Relaxed crystal structures

Zn23Be9O32 (P-4), no spin, relaxed in HSE06:
{"group": "P-4", "cell": {"a": 8.737, "c": 8.56}, "sites": [["Be", "1a", 0, 0, 0], ["Zn", "1b", 0, 0, 0.5], ["Zn", "1c", 0.5, 0.5, 0], ["Zn", "1d", 0.5, 0.5, 0.5], ["Zn", "2g", 0, 0.5, 0.0002], ["Zn", "2g", 0, 0.5, 0.4968], ["Zn", "4h", 0.246, 0.2441, -0.0014], ["Zn", "4h", 0.2495, 0.2486, 0.5001], ["Zn", "4h", 0.2449, -0.0016, 0.2432], ["Zn", "4h", 0.2504, 0.4997, 0.2489], ["Be", "4h", 1.0037, 0.2446, 0.2438], ["Be", "4h", 0.5006, 0.2481, 0.2492], ["O", "4h", 0.9067, 0.1246, 0.1199], ["O", "4h", 0.1107, 0.3593, 0.1376], ["O", "4h", 0.1101, 0.1389, 0.3605], ["O", "4h", 0.8908, 0.3556, 0.3561], ["O", "4h", 0.6117, 0.3573, 0.137], ["O", "4h", 0.3901, 0.1398, 0.138], ["O", "4h", 0.6121, 0.1378, 0.3606], ["O", "4h", 0.3909, 0.3586, 0.3616]]}

MgTiO3 (R3c), relaxed in HSE06:
{"group": "R3c", "cell": {"a": 5.06, "c": 13.704}, "sites": [["Mg", "6a", 0, 0, 0], ["Ti", "6a", 0, 0, 0.2145], ["O", "18b", 0.0441, 0.3457, 0.2742]]}

CdGeO3 (R-3), relaxed in HSE06:
{"group": "R-3", "cell": {"a": 5.105, "c": 15.03}, "sites": [["Cd", "6c", 0, 0, 0.1327], ["Ge", "6c", 0, 0, 0.3402], ["O", "18f", 0.0103, 0.393, 0.9294]]}
